Relaxed surfaces of TiSc2N3 (Immm)

Miller indices refer to the conventional cell with roughly a = 3.1 Å, b = 9.3 Å, c = 4.4 Å. A slab's termination, or an adsorbate's site, needn't be the most stable one. Unless it was free, the lattice is the bulk crystal's, which may come from another functional.

A (001) slab (12 N, 8 Sc and 4 Ti atoms), relaxed in RPBE:
24
Lattice="3.1324 0 0 0 9.4376 0 0 0 21.5712" pbc="T T F"
N 1.566 1.467 7.454
Sc 0 3.128 7.489
N 1.566 4.719 7.479
Sc 0 6.31 7.489
N 1.566 7.97 7.454
Ti 0 0 7.663
N 0 3.208 9.634
N 0 6.23 9.634
N 0 0 9.663
Sc 1.566 1.597 9.701
Ti 1.566 4.719 9.654
Sc 1.566 7.841 9.701
Ti 0 0 11.917
N 1.566 1.511 11.937
Sc 0 3.122 11.87
N 1.566 4.719 11.908
Sc 0 6.316 11.87
N 1.566 7.927 11.937
Ti 1.566 4.719 13.908
N 0 0 14.092
Sc 1.566 1.591 14.082
N 0 3.251 14.117
N 0 6.186 14.117
Sc 1.566 7.846 14.082

A (001) slab with F added as an adsorbate (1 F, 24 N, 16 Sc and 8 Ti atoms), relaxed in RPBE with the first 24 atoms held:
49
Lattice="6.2647 0 0 0 9.4376 0 0 0 21.5712" pbc="T T F"
N 1.566 1.467 6.204
N 4.699 1.467 6.204
Sc 0 3.128 6.239
Sc 3.132 3.128 6.239
N 1.566 4.719 6.229
N 4.699 4.719 6.229
Sc 0 6.31 6.239
Sc 3.132 6.31 6.239
N 1.566 7.97 6.204
N 4.699 7.97 6.204
Ti 0 0 6.413
Ti 3.132 0 6.413
N 0 0 8.413
N 3.132 0 8.413
N 0 3.208 8.384
N 3.132 3.208 8.384
Ti 1.566 4.719 8.404
Ti 4.699 4.719 8.404
N 0 6.23 8.384
N 3.132 6.23 8.384
Sc 1.566 1.597 8.451
Sc 4.699 1.597 8.451
Sc 1.566 7.841 8.451
Sc 4.699 7.841 8.451
Sc 0.001 3.129 10.619
Sc 3.132 3.129 10.619
Sc 0.015 6.329 10.642
Sc 3.118 6.329 10.642
N 1.566 1.501 10.702
N 4.699 1.511 10.687
N 1.566 4.72 10.664
N 4.699 4.724 10.659
N 1.566 7.948 10.669
N 4.699 7.93 10.708
Ti 0.025 9.419 10.744
Ti 3.108 9.42 10.744
Ti 1.566 4.695 12.664
Ti 4.699 4.741 12.658
N 3.152 0.015 12.779
N 6.245 0.015 12.779
Sc 4.699 1.612 12.839
Sc 1.566 1.598 12.859
N 0.01 3.243 12.861
N 3.122 3.243 12.861
N 3.154 6.163 12.855
N 6.244 6.163 12.855
Sc 4.698 7.837 12.863
Sc 1.566 7.814 13.172
F 1.567 7.991 15.075

A (001) slab with F added as an adsorbate (1 F, 24 N, 16 Sc and 8 Ti atoms), relaxed in RPBE with the first 24 atoms held:
49
Lattice="6.2647 0 0 0 9.4376 0 0 0 21.5712" pbc="T T F"
N 1.566 1.467 6.204
N 4.699 1.467 6.204
Sc 0 3.128 6.239
Sc 3.132 3.128 6.239
N 1.566 4.719 6.229
N 4.699 4.719 6.229
Sc 0 6.31 6.239
Sc 3.132 6.31 6.239
N 1.566 7.97 6.204
N 4.699 7.97 6.204
Ti 0 0 6.413
Ti 3.132 0 6.413
N 0 0 8.413
N 3.132 0 8.413
N 0 3.208 8.384
N 3.132 3.208 8.384
Ti 1.566 4.719 8.404
Ti 4.699 4.719 8.404
N 0 6.23 8.384
N 3.132 6.23 8.384
Sc 1.566 1.597 8.451
Sc 4.699 1.597 8.451
Sc 1.566 7.841 8.451
Sc 4.699 7.841 8.451
Sc 0 3.129 10.602
Sc 3.132 3.13 10.612
N 1.571 4.721 10.647
N 4.693 4.721 10.647
Sc 0 6.331 10.631
N 1.573 1.51 10.684
N 4.692 1.51 10.684
Sc 3.132 6.341 10.659
N 1.566 7.938 10.724
N 4.698 7.938 10.724
Ti 3.132 9.409 10.736
Ti 0 9.432 10.751
Ti 1.55 4.716 12.644
Ti 4.715 4.716 12.644
N 0 0.102 12.693
Sc 1.573 1.619 12.832
Sc 4.692 1.619 12.832
N 3.132 3.241 12.85
N 0 6.079 12.765
N 0 3.245 12.852
N 3.132 6.2 12.903
N 3.132 9.421 12.865
Sc 1.509 7.833 13.04
Sc 4.756 7.833 13.04
F 0 7.867 14.655
